Relaxed surfaces of TbAlGe2O7 (P21/c)

Miller indices refer to the conventional cell with roughly a = 7.2 Å, b = 6.5 Å, c = 12.7 Å, beta = 117.6°. A slab's termination, or an adsorbate's site, needn't be the most stable one. Unless it was free, the lattice is the bulk crystal's, which may come from another functional.

A (011) slab (12 Al, 24 Ge, 84 O and 12 Tb atoms), relaxed in r2SCAN+rVV10:
132
Lattice="7.0939 0 0 1.2708 12.8516 0 0 0 32.2017" pbc="T T F"
O 4.279 8.967 7.913
O 1.866 7.251 7.961
O 0.459 3.802 8.391
O 7.829 10.396 8.387
O 3.492 3.914 8.57
Tb 5.616 10.494 8.597
Ge 3.323 7.826 8.761
O 0.141 0.099 8.93
Tb 5.534 4.662 8.897
O 3.555 11.567 9.054
Ge 1.945 3.47 9.188
Al 0.85 7.745 9.296
Ge 1.829 11.231 9.402
O 4.549 0.006 9.463
O 6.387 8.564 9.506
O 4.234 6.56 9.616
Al 2.827 0.228 9.828
O 2.159 1.817 9.895
Ge 6.051 0.814 9.954
O 5.724 2.555 10.046
O 7.291 6.238 10.036
O 2.277 8.606 10.074
O 5.372 10.421 10.936
O 1.64 3.996 10.959
O 5.093 4.758 11.042
Ge 5.903 8.732 11.167
O 1.597 10.949 11.173
Ge 0.999 5.582 11.443
O 6.759 0.674 11.537
Al 4.076 6.17 11.493
O 3.914 12.734 11.563
Ge 5.358 3.176 11.7
O 2.38 6.564 11.816
O 4.654 7.818 11.984
O 7.179 8.422 12.236
Tb 1.793 1.949 12.311
Ge 4.903 11.508 12.317
O 4.046 2.388 12.441
Tb 2.274 8.879 12.449
Al 8.123 11.987 12.559
O 7.104 5.523 12.854
O 6.585 2.946 12.953
O 6.358 12.171 12.961
O 4.295 5.571 13.307
O 4.013 10.41 13.299
O 1.91 3.821 13.748
O 1.302 10.575 13.748
O 0.48 0.349 13.779
Tb 6.016 7.295 14.014
Al 7.274 4.152 14.143
O 3.012 0.922 14.15
Tb 5.236 1.379 14.297
Ge 3.381 4.544 14.368
O 1.098 7.818 14.357
O 3.67 8.263 14.604
Ge 1.752 0.124 14.98
O 6.008 9.535 14.958
O 6.46 5.361 15.149
Al 4.263 9.904 15.13
O 4.3 3.348 15.227
Ge 7.494 10.412 15.241
Ge 2.373 7.364 15.389
O 7.122 2.847 15.489
O 2.797 5.66 15.643
O 3.505 11.439 15.639
O 7.019 12.115 15.611
O 1.346 0.737 16.591
O 4.86 1.412 16.563
O 5.567 7.192 16.558
O 1.242 10.004 16.713
Ge 5.992 5.487 16.812
Ge 0.87 2.44 16.961
O 4.065 9.503 16.975
Al 4.101 2.948 17.072
O 1.904 7.491 17.052
O 2.357 3.317 17.244
Ge 6.613 12.728 17.222
O 4.695 4.588 17.598
O 7.266 5.033 17.844
Ge 4.984 8.308 17.834
Tb 3.129 11.473 17.905
Al 1.091 8.7 18.059
O 5.352 11.93 18.051
Tb 2.348 5.556 18.188
O 7.885 12.503 18.422
O 7.063 2.276 18.453
O 6.455 9.031 18.453
O 4.351 2.441 18.903
O 4.07 7.281 18.895
O 2.007 0.68 19.241
O 1.78 9.906 19.248
O 1.26 7.329 19.348
Al 0.242 0.865 19.643
Tb 6.09 3.972 19.752
O 4.318 10.464 19.76
Ge 3.462 1.344 19.885
Tb 6.571 10.903 19.891
O 1.186 4.43 19.966
O 3.71 5.034 20.217
O 5.985 6.288 20.386
Ge 3.007 9.676 20.502
O 4.451 0.117 20.639
Al 4.289 6.681 20.709
O 1.606 12.178 20.664
Ge 7.366 7.27 20.758
O 6.768 1.903 21.028
Ge 2.461 4.119 21.034
O 3.271 8.093 21.16
O 6.725 8.855 21.243
O 2.993 2.431 21.265
O 6.088 4.245 22.128
O 1.073 6.614 22.166
O 2.64 10.296 22.155
Ge 2.314 12.038 22.248
O 6.205 11.035 22.307
Al 5.538 12.623 22.374
O 4.13 6.292 22.586
O 1.977 4.287 22.696
O 3.816 12.846 22.739
Ge 6.535 1.62 22.799
Al 7.515 5.107 22.906
Ge 6.42 9.382 23.014
O 4.81 1.284 23.148
Tb 2.83 8.19 23.305
O 8.223 12.753 23.272
Ge 5.042 5.026 23.441
Tb 2.749 2.358 23.604
O 4.873 8.937 23.632
O 0.536 2.455 23.814
O 7.906 9.05 23.811
O 6.499 5.6 24.24
O 4.086 3.885 24.288
